Relaxed structures: Ba2PdO4

In Ba2PdO4, a fraction x of the Ba atoms was replaced by Ca. Every composition used one cell of 7 atoms with 2 of these sites, and the atoms and the lattice relaxed.

Ba2PdO4 (Cmmm), relaxed in vdW-DF3-opt1 (Quantum ESPRESSO):
{"group": "Cmmm", "cell": {"a": 7.957, "b": 10.019, "c": 3.412}, "sites": [["Ba", "4e", 0.25, 0.25, 0], ["O", "4g", 0.1567, 0.5, 0], ["O", "4j", 0, 0.292, 0.5], ["Pd", "2c", 0, 0.5, 0.5]]}

Ba2PdO4 (Cmmm), relaxed in r2SCAN+D3(BJ)-ATM (our DFT code):
{"group": "Cmmm", "cell": {"a": 7.976, "b": 10.013, "c": 3.383}, "sites": [["Ba", "4e", 0.25, 0.25, 0], ["O", "4g", 0.1563, 0.5, 0], ["O", "4j", 0, 0.2936, 0.5], ["Pd", "2c", 0, 0.5, 0.5]]}

Ba2PdO4 (Cmmm), relaxed in B3LYP+SOC (our DFT code):
{"group": "Cmmm", "cell": {"a": 8.035, "b": 10.112, "c": 3.427}, "sites": [["Ba", "4e", 0.25, 0.25, 0], ["O", "4g", 0.1564, 0.5, 0], ["O", "4j", 0, 0.2944, 0.5], ["Pd", "2c", 0, 0.5, 0.5]]}

BaCaPdO4 (P2/m), relaxed in PBEsol (VASP):
{"group": "P2/m", "cell": {"a": 5.693, "b": 3.281, "c": 6.349, "beta": 105.17}, "sites": [["Ba", "1d", 0.5, 0, 0], ["Ca", "1c", 0, 0, 0.5], ["O", "2m", 0.3201, 0, 0.3364], ["O", "2n", 0.2616, 0.5, 0.6929], ["Pd", "1h", 0.5, 0.5, 0.5]]}

BaCaPdO4 (P2/m), relaxed in r2SCAN (our DFT code):
{"group": "P2/m", "cell": {"a": 5.707, "b": 3.293, "c": 6.421, "beta": 105.2}, "sites": [["Ba", "1d", 0.5, 0, 0], ["Ca", "1c", 0, 0, 0.5], ["O", "2m", 0.3192, 0, 0.3365], ["O", "2n", 0.2617, 0.5, 0.6912], ["Pd", "1h", 0.5, 0.5, 0.5]]}

BaCaPdO4 (P2/m), relaxed in LDA (our DFT code):
{"group": "P2/m", "cell": {"a": 5.618, "b": 3.241, "c": 6.298, "beta": 105.12}, "sites": [["Ba", "1d", 0.5, 0, 0], ["Ca", "1c", 0, 0, 0.5], ["O", "2m", 0.3201, 0, 0.3368], ["O", "2n", 0.2606, 0.5, 0.6919], ["Pd", "1h", 0.5, 0.5, 0.5]]}

BaCaPdO4 (P2/m), relaxed in vdW-DF3-opt1 (Quantum ESPRESSO):
{"group": "P2/m", "cell": {"a": 5.678, "b": 3.305, "c": 6.407, "beta": 105.42}, "sites": [["Ba", "1d", 0.5, 0, 0], ["Ca", "1c", 0, 0, 0.5], ["O", "2m", 0.3168, 0, 0.3351], ["O", "2n", 0.2588, 0.5, 0.6924], ["Pd", "1h", 0.5, 0.5, 0.5]]}

BaCaPdO4 (P2/m), relaxed in r2SCAN+D3(BJ)-ATM (our DFT code):
{"group": "P2/m", "cell": {"a": 5.686, "b": 3.285, "c": 6.411, "beta": 105.25}, "sites": [["Ba", "1d", 0.5, 0, 0], ["Ca", "1c", 0, 0, 0.5], ["O", "2m", 0.3186, 0, 0.3359], ["O", "2n", 0.2614, 0.5, 0.6914], ["Pd", "1h", 0.5, 0.5, 0.5]]}

BaCaPdO4 (P2/m), relaxed in B3LYP+SOC (our DFT code):
{"group": "P2/m", "cell": {"a": 5.759, "b": 3.319, "c": 6.46, "beta": 105.22}, "sites": [["Ba", "1d", 0.5, 0, 0], ["Ca", "1c", 0, 0, 0.5], ["O", "2m", 0.3194, 0, 0.3369], ["O", "2n", 0.263, 0.5, 0.6907], ["Pd", "1h", 0.5, 0.5, 0.5]]}

Ca2PdO4 (Cmmm), relaxed in r2SCAN+D3(BJ)-ATM (our DFT code):
{"group": "Cmmm", "cell": {"a": 6.761, "b": 9.174, "c": 3.193}, "sites": [["Ca", "4e", 0.25, 0.25, 0], ["O", "4g", 0.1896, 0.5, 0], ["O", "4j", 0, 0.277, 0.5], ["Pd", "2c", 0, 0.5, 0.5]]}

Ca2PdO4 (Cmmm), relaxed in B3LYP+SOC (our DFT code):
{"group": "Cmmm", "cell": {"a": 6.844, "b": 9.269, "c": 3.221}, "sites": [["Ca", "4e", 0.25, 0.25, 0], ["O", "4g", 0.1877, 0.5, 0], ["O", "4j", 0, 0.2785, 0.5], ["Pd", "2c", 0, 0.5, 0.5]]}
